Relaxed structures: Pm-3m BaZrO3(100) on P63/mmc WSe2(0001)

5 cells of BaZrO3(100) on 9 of WSe2(0001), with [011] along [1-100]; the film is strained by +0.1% and −3.7% in the plane and +1.1% along its normal. The learned potential PET-MAD placed the film on the substrate, for up to three pairs of terminations. DFT then relaxed up to 6 Å on each side of the interface, with the rest of the substrate held and the rest of the film rigid, and the same atoms of each slab alone.

The interface (25 Ba, 75 O, 72 Se, 36 W and 25 Zr atoms), relaxed in r2SCAN+rVV10:
233
Lattice="0 5.7146 0 -14.8469 -2.8573 0 0 0 60.48" pbc="T T F"
Se -13.191 -1.912 7.643
Se -14.841 0.946 7.643
Se -11.541 0.946 7.643
Se -8.242 0.946 7.643
Se -4.942 0.946 7.643
Se -1.643 0.946 7.643
Se -9.892 3.803 7.643
Se -6.592 3.803 7.643
Se -3.293 3.803 7.643
W -14.843 -0.959 9.307
W -11.544 -0.959 9.307
W -8.245 -0.959 9.307
W -13.194 1.898 9.307
W -9.894 1.898 9.307
W -6.595 1.898 9.307
W -3.296 1.898 9.307
W -4.945 4.755 9.307
W -1.646 4.755 9.307
Se -13.193 -1.912 10.967
Se -14.843 0.945 10.967
Se -11.544 0.945 10.967
Se -8.245 0.945 10.967
Se -4.945 0.945 10.967
Se -1.646 0.945 10.967
Se -9.894 3.803 10.967
Se -6.595 3.802 10.967
Se -3.296 3.803 10.967
Se -11.548 -0.952 14.283
Se -8.248 -0.952 14.283
Se -4.949 -0.952 14.283
Se -13.197 1.905 14.283
Se -9.898 1.905 14.283
Se -6.599 1.905 14.283
Se -3.299 1.905 14.283
Se 0 1.905 14.283
Se -1.65 4.762 14.283
W -13.197 -1.905 15.95
W -9.898 -1.905 15.95
W -11.548 0.952 15.95
W -8.248 0.952 15.95
W -4.949 0.952 15.95
W -1.65 0.952 15.95
W -6.599 3.81 15.95
W -3.299 3.81 15.95
W 0 3.81 15.95
Se -11.548 -0.952 17.616
Se -8.248 -0.952 17.616
Se -4.949 -0.952 17.616
Se -13.197 1.905 17.616
Se -9.898 1.905 17.616
Se -6.599 1.905 17.616
Se -3.299 1.905 17.616
Se 0 1.905 17.616
Se -1.65 4.762 17.616
Se -13.197 -1.905 20.825
Se -9.898 -1.905 20.825
Se -11.548 0.952 20.825
Se -8.248 0.952 20.825
Se -4.949 0.952 20.825
Se -1.65 0.952 20.825
Se -6.599 3.81 20.825
Se -3.299 3.81 20.825
Se 0 3.81 20.825
W -11.548 -0.952 22.491
W -8.248 -0.952 22.491
W -4.949 -0.952 22.491
W -13.197 1.905 22.491
W -9.898 1.905 22.491
W -6.599 1.905 22.491
W -3.299 1.905 22.491
W 0 1.905 22.491
W -1.65 4.762 22.491
Se -13.197 -1.905 24.157
Se -9.898 -1.905 24.157
Se -11.548 0.952 24.157
Se -8.248 0.952 24.157
Se -4.949 0.952 24.157
Se -1.65 0.952 24.157
Se -6.599 3.81 24.157
Se -3.299 3.81 24.157
Se 0 3.81 24.157
Se -13.206 -0.007 27.442
Se -9.909 -0.006 27.443
Se -6.606 -0.007 27.436
Se -3.304 -0.006 27.442
Se -11.553 2.851 27.443
Se -8.257 2.851 27.437
Se -4.954 2.851 27.437
Se -1.657 2.851 27.442
Se -0.004 5.708 27.441
W -11.559 -0.96 29.106
W -8.255 -0.961 29.101
W -13.203 1.898 29.106
W -9.902 1.9 29.105
W -6.606 1.9 29.098
W -3.308 1.9 29.104
W -0.008 1.897 29.105
W -4.958 4.754 29.1
W -1.652 4.755 29.105
Se -13.213 0 30.774
Se -9.905 -0.016 30.765
Se -6.607 0.007 30.761
Se -3.307 -0.018 30.762
Se 0 0.002 30.771
Se -11.554 2.845 30.773
Se -1.655 2.846 30.773
Se -8.246 2.853 30.771
Se -4.964 2.852 30.771
O -9.464 -1.49 33.877
O -12.448 1.444 33.88
O -6.499 1.438 33.88
O -0.595 1.389 33.881
Ba -6.512 4.247 33.944
O -3.572 4.251 33.88
Ba -12.465 -1.455 34
Ba -9.502 1.431 33.964
Ba -3.533 1.429 33.953
Ba -0.558 4.269 33.995
Zr -9.46 -1.437 35.938
O -11.079 -0.151 35.95
O -13.915 -0.05 35.95
Zr -12.443 1.394 35.946
Zr -6.51 1.406 35.937
Zr -0.598 1.423 35.945
Zr -3.567 4.262 35.941
O -5.259 -0.251 35.969
O -2.234 0.144 35.972
O -8.201 0.204 35.954
O -4.815 2.606 35.986
O -10.845 2.719 35.985
O -13.971 2.809 35.982
O -7.788 3.047 35.984
O -1.915 3.013 35.968
Ba -12.454 -1.45 38.115
O -9.478 -1.445 38.1
O -12.452 1.407 38.101
Ba -9.481 1.411 38.13
O -6.517 1.403 38.101
Ba -3.546 1.409 38.139
O -0.582 1.406 38.101
Ba -6.513 4.264 38.144
O -3.552 4.27 38.102
Ba -0.574 4.266 38.121
Zr -9.485 -1.449 40.216
O -13.939 -0.021 40.216
O -10.969 -0.021 40.216
O -8 -0.021 40.216
O -5.031 -0.021 40.216
O -2.061 -0.021 40.216
Zr -12.454 1.408 40.216
Zr -6.515 1.408 40.216
Zr -0.577 1.408 40.216
O -13.939 2.837 40.216
O -10.969 2.837 40.216
O -8 2.837 40.216
O -5.031 2.837 40.216
O -2.061 2.837 40.216
Zr -3.546 4.265 40.216
Ba -12.454 -1.449 42.337
O -9.485 -1.449 42.337
O -12.454 1.408 42.337
Ba -9.485 1.408 42.337
O -6.515 1.408 42.337
Ba -3.546 1.408 42.337
O -0.577 1.408 42.337
Ba -6.515 4.265 42.337
O -3.546 4.265 42.337
Ba -0.577 4.265 42.337
Zr -9.485 -1.449 44.459
O -13.939 -0.021 44.459
O -10.969 -0.021 44.459
O -8 -0.021 44.459
O -5.031 -0.021 44.459
O -2.061 -0.021 44.459
Zr -12.454 1.408 44.459
Zr -6.515 1.408 44.459
Zr -0.577 1.408 44.459
O -13.939 2.837 44.459
O -10.969 2.837 44.459
O -8 2.837 44.459
O -5.031 2.837 44.459
O -2.061 2.837 44.459
Zr -3.546 4.265 44.459
Ba -12.454 -1.449 46.58
O -9.485 -1.449 46.58
O -12.454 1.408 46.58
Ba -9.485 1.408 46.58
O -6.515 1.408 46.58
Ba -3.546 1.408 46.58
O -0.577 1.408 46.58
Ba -6.515 4.265 46.58
O -3.546 4.265 46.58
Ba -0.577 4.265 46.58
Zr -9.487 -1.45 48.679
O -13.937 -0.023 48.688
O -10.969 -0.021 48.684
O -7.998 -0.023 48.688
O -5.03 -0.021 48.684
O -2.059 -0.023 48.688
Zr -12.456 1.407 48.679
Zr -6.517 1.407 48.679
Zr -0.579 1.407 48.679
O -13.938 2.837 48.684
O -10.967 2.834 48.688
O -8 2.837 48.684
O -5.028 2.834 48.688
O -2.061 2.837 48.684
Zr -3.548 4.265 48.679
O -9.482 -1.451 50.814
O -12.451 1.406 50.814
O -6.512 1.406 50.814
O -0.574 1.406 50.814
O -3.543 4.264 50.814
Ba -12.455 -1.449 50.876
Ba -9.486 1.409 50.876
Ba -3.547 1.409 50.876
Ba -6.517 4.266 50.876
Ba -0.578 4.266 50.876
Zr -9.487 -1.451 52.822
Zr -12.456 1.406 52.822
Zr -6.517 1.406 52.822
Zr -0.579 1.406 52.822
Zr -3.548 4.263 52.822
O -13.934 -0.025 52.865
O -10.966 -0.022 52.853
O -7.995 -0.025 52.865
O -5.027 -0.022 52.853
O -2.057 -0.025 52.865
O -13.936 2.836 52.853
O -10.965 2.833 52.865
O -7.997 2.836 52.853
O -5.026 2.833 52.865
O -2.058 2.836 52.853

The strained slab of Pm-3m BaZrO3(100) alone (25 Ba, 75 O and 25 Zr atoms), relaxed in r2SCAN+rVV10:
125
Lattice="0 5.7146 0 -14.8469 -2.8573 0 0 0 32" pbc="T T F"
O -9.452 -1.469 6.508
O -12.452 1.425 6.51
O -6.511 1.408 6.506
O -0.599 1.386 6.51
O -3.57 4.263 6.506
Ba -12.472 -1.461 6.638
Ba -9.509 1.404 6.592
Ba -3.534 1.403 6.568
Ba -6.527 4.257 6.554
Ba -0.556 4.264 6.62
Zr -9.457 -1.444 8.569
O -5.284 -0.282 8.593
O -11.081 -0.161 8.58
O -13.906 -0.071 8.58
O -8.216 0.214 8.593
O -2.26 0.16 8.597
Zr -12.446 1.385 8.576
Zr -6.509 1.399 8.563
Zr -0.606 1.419 8.575
O -4.792 2.573 8.594
O -10.84 2.708 8.599
O -13.985 2.792 8.603
O -1.893 3.035 8.592
O -7.771 3.056 8.6
Zr -3.573 4.253 8.565
Ba -12.457 -1.454 10.748
O -9.479 -1.455 10.729
O -12.453 1.406 10.73
O -6.514 1.403 10.729
O -0.587 1.4 10.73
O -3.557 4.263 10.729
Ba -9.485 1.405 10.764
Ba -3.551 1.402 10.773
Ba -6.516 4.26 10.777
Ba -0.58 4.262 10.755
Zr -9.487 -1.453 12.849
O -13.941 -0.025 12.849
O -10.972 -0.025 12.849
O -8.003 -0.025 12.849
O -5.033 -0.025 12.849
O -2.064 -0.025 12.849
Zr -12.457 1.404 12.849
Zr -6.518 1.404 12.849
Zr -0.579 1.404 12.849
O -13.941 2.832 12.849
O -10.972 2.832 12.849
O -8.003 2.832 12.849
O -5.033 2.832 12.849
O -2.064 2.832 12.849
Zr -3.549 4.261 12.849
Ba -12.457 -1.453 14.97
O -9.487 -1.453 14.97
O -12.457 1.404 14.97
Ba -9.487 1.404 14.97
O -6.518 1.404 14.97
Ba -3.549 1.404 14.97
O -0.579 1.404 14.97
Ba -6.518 4.261 14.97
O -3.549 4.261 14.97
Ba -0.579 4.261 14.97
Zr -9.487 -1.453 17.091
O -13.941 -0.025 17.091
O -10.972 -0.025 17.091
O -8.003 -0.025 17.091
O -5.033 -0.025 17.091
O -2.064 -0.025 17.091
Zr -12.457 1.404 17.091
Zr -6.518 1.404 17.091
Zr -0.579 1.404 17.091
O -13.941 2.832 17.091
O -10.972 2.832 17.091
O -8.003 2.832 17.091
O -5.033 2.832 17.091
O -2.064 2.832 17.091
Zr -3.549 4.261 17.091
Ba -12.457 -1.453 19.212
O -9.487 -1.453 19.212
O -12.457 1.404 19.212
Ba -9.487 1.404 19.212
O -6.518 1.404 19.212
Ba -3.549 1.404 19.212
O -0.579 1.404 19.212
Ba -6.518 4.261 19.212
O -3.549 4.261 19.212
Ba -0.579 4.261 19.212
Zr -9.489 -1.454 21.311
O -13.939 -0.027 21.32
O -10.972 -0.025 21.316
O -8 -0.027 21.32
O -5.033 -0.025 21.316
O -2.062 -0.027 21.32
Zr -12.459 1.403 21.311
Zr -6.52 1.403 21.311
Zr -0.581 1.403 21.311
O -13.941 2.832 21.316
O -10.97 2.83 21.32
O -8.002 2.832 21.316
O -5.031 2.83 21.32
O -2.063 2.832 21.316
Zr -3.551 4.261 21.311
O -9.484 -1.455 23.447
O -12.454 1.402 23.447
O -6.515 1.402 23.447
O -0.576 1.402 23.447
O -3.546 4.259 23.447
Ba -12.458 -1.453 23.508
Ba -9.489 1.404 23.508
Ba -3.55 1.404 23.508
Ba -6.519 4.262 23.508
Ba -0.581 4.262 23.508
Zr -9.489 -1.455 25.454
O -13.937 -0.029 25.497
O -10.969 -0.026 25.486
O -7.998 -0.029 25.497
O -5.03 -0.026 25.486
O -2.059 -0.029 25.497
Zr -12.459 1.402 25.454
Zr -6.52 1.402 25.454
Zr -0.581 1.402 25.454
O -13.938 2.831 25.486
O -10.967 2.828 25.497
O -8 2.831 25.486
O -5.029 2.828 25.497
O -2.061 2.831 25.486
Zr -3.55 4.259 25.454

The interface (25 Ba, 75 O, 72 Se, 36 W and 25 Zr atoms), relaxed in r2SCAN+rVV10:
233
Lattice="0 5.7146 0 -14.8469 -2.8573 0 0 0 60.48" pbc="T T F"
Se -13.191 -1.912 7.727
Se -14.841 0.946 7.727
Se -11.541 0.946 7.727
Se -8.242 0.946 7.727
Se -4.942 0.946 7.727
Se -1.643 0.946 7.727
Se -9.892 3.803 7.727
Se -6.592 3.803 7.727
Se -3.293 3.803 7.727
W -14.843 -0.959 9.391
W -11.544 -0.959 9.391
W -8.245 -0.959 9.391
W -13.194 1.898 9.391
W -9.894 1.898 9.391
W -6.595 1.898 9.391
W -3.296 1.898 9.391
W -4.945 4.755 9.391
W -1.646 4.755 9.391
Se -13.193 -1.912 11.051
Se -14.843 0.945 11.051
Se -11.544 0.945 11.051
Se -8.245 0.945 11.051
Se -4.945 0.945 11.051
Se -1.646 0.945 11.051
Se -9.894 3.803 11.051
Se -6.595 3.802 11.051
Se -3.296 3.803 11.051
Se -11.548 -0.952 14.367
Se -8.248 -0.952 14.367
Se -4.949 -0.952 14.367
Se -13.197 1.905 14.367
Se -9.898 1.905 14.367
Se -6.599 1.905 14.367
Se -3.299 1.905 14.367
Se 0 1.905 14.367
Se -1.65 4.762 14.367
W -13.197 -1.905 16.033
W -9.898 -1.905 16.033
W -11.548 0.952 16.033
W -8.248 0.952 16.033
W -4.949 0.952 16.033
W -1.65 0.952 16.033
W -6.599 3.81 16.033
W -3.299 3.81 16.033
W 0 3.81 16.033
Se -11.548 -0.952 17.7
Se -8.248 -0.952 17.7
Se -4.949 -0.952 17.7
Se -13.197 1.905 17.7
Se -9.898 1.905 17.7
Se -6.599 1.905 17.7
Se -3.299 1.905 17.7
Se 0 1.905 17.7
Se -1.65 4.762 17.7
Se -13.197 -1.905 20.909
Se -9.898 -1.905 20.909
Se -11.548 0.952 20.909
Se -8.248 0.952 20.909
Se -4.949 0.952 20.909
Se -1.65 0.952 20.909
Se -6.599 3.81 20.909
Se -3.299 3.81 20.909
Se 0 3.81 20.909
W -11.548 -0.952 22.575
W -8.248 -0.952 22.575
W -4.949 -0.952 22.575
W -13.197 1.905 22.575
W -9.898 1.905 22.575
W -6.599 1.905 22.575
W -3.299 1.905 22.575
W 0 1.905 22.575
W -1.65 4.762 22.575
Se -13.197 -1.905 24.241
Se -9.898 -1.905 24.241
Se -11.548 0.952 24.241
Se -8.248 0.952 24.241
Se -4.949 0.952 24.241
Se -1.65 0.952 24.241
Se -6.599 3.81 24.241
Se -3.299 3.81 24.241
Se 0 3.81 24.241
Se -13.192 -0.021 27.526
Se -6.596 -0.022 27.528
Se -3.296 -0.021 27.546
Se -14.844 2.835 27.536
Se -11.541 2.834 27.54
Se -8.243 2.835 27.546
Se -4.942 2.835 27.53
Se -1.643 2.839 27.549
Se -9.893 -0.016 27.552
W -14.824 -0.976 29.199
W -11.56 -0.974 29.2
W -8.229 -0.971 29.203
W -13.196 1.875 29.197
W -9.895 1.891 29.214
W -6.58 1.876 29.197
W -3.305 1.888 29.205
W -4.96 4.735 29.197
W -1.639 4.747 29.21
Se -9.898 -0.028 30.849
Se -13.192 -0.021 30.885
Se -6.596 -0.019 30.881
Se -3.312 -0.021 30.857
Se -14.836 2.842 30.87
Se -11.556 2.842 30.867
Se -8.223 2.839 30.862
Se -4.942 2.841 30.877
Se -1.634 2.831 30.851
O -14.553 -1.439 33.827
O -11.591 -1.431 33.842
O -14.547 1.41 33.84
O -5.643 1.418 33.807
O -5.648 4.277 33.818
O -8.618 -1.444 33.871
Zr -10.099 -0.013 33.875
Zr -4.158 -0.01 33.867
O -11.582 1.417 33.857
O -8.608 1.407 33.867
O -2.676 1.418 33.87
Zr -13.068 2.848 33.868
Zr -7.132 2.844 33.866
Zr -1.191 2.843 33.872
O -2.676 4.272 33.883
Ba -13.07 -0.01 35.824
Ba -7.128 -0.013 35.823
Ba -1.192 -0.014 35.83
Ba -10.099 2.844 35.824
Ba -4.159 2.847 35.823
O -10.107 -0.018 35.895
O -4.187 -0.006 35.882
O -7.107 2.84 35.878
O -1.172 2.835 35.891
O -13.074 2.854 35.876
O -11.51 -1.521 38.017
O -14.513 -1.405 38.021
O -8.535 -1.362 38.008
Zr -10.099 -0.014 38.017
Zr -4.164 -0.019 38.019
O -11.656 1.339 38.01
O -5.706 1.351 38.022
O -2.688 1.425 38.007
O -14.588 1.455 38.013
O -8.691 1.496 38.006
Zr -13.067 2.84 38.022
Zr -7.13 2.845 38.02
Zr -1.189 2.848 38.018
O -5.587 4.207 38.018
O -2.664 4.285 38.002
Ba -13.068 -0.015 40.119
O -10.099 -0.015 40.119
Ba -7.129 -0.015 40.119
O -4.16 -0.015 40.119
Ba -1.191 -0.015 40.119
O -13.068 2.843 40.119
Ba -10.099 2.843 40.119
O -7.129 2.843 40.119
Ba -4.16 2.843 40.119
O -1.191 2.843 40.119
O -14.553 -1.443 42.24
O -11.583 -1.443 42.24
O -8.614 -1.443 42.24
Zr -10.099 -0.015 42.24
Zr -4.16 -0.015 42.24
O -14.553 1.414 42.24
O -11.583 1.414 42.24
O -8.614 1.414 42.24
O -5.645 1.414 42.24
O -2.675 1.414 42.24
Zr -13.068 2.843 42.24
Zr -7.129 2.843 42.24
Zr -1.191 2.843 42.24
O -5.645 4.271 42.24
O -2.675 4.271 42.24
Ba -13.068 -0.015 44.362
O -10.099 -0.015 44.362
Ba -7.129 -0.015 44.362
O -4.16 -0.015 44.362
Ba -1.191 -0.015 44.362
O -13.068 2.843 44.362
Ba -10.099 2.843 44.362
O -7.129 2.843 44.362
Ba -4.16 2.843 44.362
O -1.191 2.843 44.362
O -14.553 -1.443 46.483
O -11.583 -1.443 46.483
O -8.614 -1.443 46.483
Zr -10.099 -0.015 46.483
Zr -4.16 -0.015 46.483
O -14.553 1.414 46.483
O -11.583 1.414 46.483
O -8.614 1.414 46.483
O -5.645 1.414 46.483
O -2.675 1.414 46.483
Zr -13.068 2.843 46.483
Zr -7.129 2.843 46.483
Zr -1.191 2.843 46.483
O -5.645 4.271 46.483
O -2.675 4.271 46.483
Ba -13.066 -0.013 48.573
O -10.097 -0.015 48.591
Ba -7.128 -0.014 48.573
O -4.159 -0.015 48.591
Ba -1.189 -0.013 48.573
O -13.067 2.842 48.591
Ba -10.097 2.844 48.573
O -7.128 2.842 48.591
Ba -4.158 2.844 48.573
O -1.189 2.842 48.591
O -14.558 -1.449 50.733
O -11.584 -1.446 50.736
O -8.619 -1.449 50.733
O -14.553 1.411 50.736
O -11.589 1.408 50.733
O -8.614 1.411 50.736
O -5.65 1.408 50.733
O -2.676 1.411 50.736
O -5.645 4.268 50.736
O -2.681 4.265 50.733
Zr -10.098 -0.015 50.757
Zr -4.159 -0.015 50.757
Zr -13.067 2.842 50.757
Zr -7.128 2.842 50.757
Zr -1.19 2.842 50.757
Ba -13.06 -0.011 52.702
Ba -7.122 -0.011 52.702
Ba -1.183 -0.011 52.702
Ba -10.091 2.846 52.702
Ba -4.152 2.846 52.702
O -10.103 -0.021 52.82
O -4.164 -0.021 52.82
O -13.072 2.836 52.82
O -7.134 2.836 52.82
O -1.195 2.836 52.82

The strained slab of Pm-3m BaZrO3(100) alone (25 Ba, 75 O and 25 Zr atoms), relaxed in r2SCAN+rVV10:
125
Lattice="0 5.7146 0 -14.8469 -2.8573 0 0 0 32" pbc="T T F"
O -11.576 -1.455 6.508
O -14.547 -1.448 6.522
O -8.608 -1.449 6.521
O -14.551 1.409 6.509
O -11.584 1.403 6.521
O -8.612 1.408 6.509
O -5.642 1.405 6.525
O -2.67 1.404 6.517
O -5.641 4.262 6.506
O -2.673 4.262 6.514
Zr -10.096 -0.022 6.552
Zr -4.157 -0.024 6.552
Zr -13.065 2.836 6.552
Zr -7.127 2.836 6.552
Zr -1.188 2.837 6.552
Ba -13.066 -0.021 8.486
Ba -7.127 -0.021 8.488
Ba -1.189 -0.02 8.488
Ba -10.097 2.836 8.487
Ba -4.158 2.834 8.489
O -10.096 -0.023 8.555
O -4.157 -0.028 8.556
O -13.065 2.835 8.555
O -7.127 2.837 8.555
O -1.187 2.84 8.555
O -14.589 -1.492 10.689
O -8.653 -1.493 10.689
O -11.629 -1.4 10.687
Zr -10.097 -0.021 10.695
Zr -4.158 -0.019 10.696
O -14.51 1.365 10.687
O -8.571 1.363 10.687
O -5.626 1.424 10.688
O -2.686 1.421 10.685
O -11.532 1.458 10.689
Zr -13.065 2.837 10.695
Zr -7.128 2.833 10.695
Zr -1.187 2.833 10.695
O -5.659 4.281 10.688
O -2.659 4.278 10.691
Ba -13.066 -0.021 12.795
O -10.097 -0.021 12.795
Ba -7.128 -0.021 12.795
O -4.158 -0.021 12.795
Ba -1.189 -0.021 12.795
O -13.066 2.836 12.795
Ba -10.097 2.836 12.795
O -7.128 2.836 12.795
Ba -4.158 2.836 12.795
O -1.189 2.836 12.795
O -14.551 -1.45 14.916
O -11.582 -1.45 14.916
O -8.612 -1.45 14.916
Zr -10.097 -0.021 14.916
Zr -4.158 -0.021 14.916
O -14.551 1.408 14.916
O -11.582 1.408 14.916
O -8.612 1.408 14.916
O -5.643 1.408 14.916
O -2.674 1.407 14.916
Zr -13.066 2.836 14.916
Zr -7.128 2.836 14.916
Zr -1.189 2.836 14.916
O -5.643 4.265 14.916
O -2.674 4.265 14.916
Ba -13.066 -0.021 17.037
O -10.097 -0.021 17.037
Ba -7.128 -0.021 17.037
O -4.158 -0.021 17.037
Ba -1.189 -0.021 17.037
O -13.066 2.836 17.037
Ba -10.097 2.836 17.037
O -7.128 2.836 17.037
Ba -4.158 2.836 17.037
O -1.189 2.836 17.037
O -14.551 -1.45 19.158
O -11.582 -1.45 19.158
O -8.612 -1.45 19.158
Zr -10.097 -0.021 19.158
Zr -4.158 -0.021 19.158
O -14.551 1.408 19.158
O -11.582 1.408 19.158
O -8.612 1.408 19.158
O -5.643 1.408 19.158
O -2.674 1.407 19.158
Zr -13.066 2.836 19.158
Zr -7.128 2.836 19.158
Zr -1.189 2.836 19.158
O -5.643 4.265 19.158
O -2.674 4.265 19.158
Ba -13.065 -0.02 21.249
Ba -7.126 -0.02 21.249
Ba -1.187 -0.02 21.249
Ba -10.095 2.837 21.249
Ba -4.157 2.837 21.249
O -10.096 -0.022 21.266
O -4.157 -0.022 21.266
O -13.065 2.835 21.266
O -7.126 2.835 21.266
O -1.188 2.835 21.266
O -14.556 -1.456 23.409
O -11.582 -1.453 23.411
O -8.618 -1.456 23.409
Zr -10.096 -0.022 23.432
Zr -4.157 -0.022 23.432
O -14.552 1.404 23.411
O -11.587 1.402 23.409
O -8.613 1.404 23.411
O -5.648 1.401 23.409
O -2.674 1.404 23.411
Zr -13.066 2.835 23.432
Zr -7.127 2.835 23.432
Zr -1.188 2.835 23.432
O -5.643 4.262 23.411
O -2.679 4.259 23.409
Ba -13.059 -0.018 25.377
Ba -7.12 -0.018 25.377
Ba -1.181 -0.018 25.377
Ba -10.089 2.84 25.377
Ba -4.15 2.84 25.377
O -10.101 -0.028 25.495
O -4.162 -0.028 25.495
O -13.071 2.83 25.495
O -7.132 2.83 25.495
O -1.193 2.83 25.495
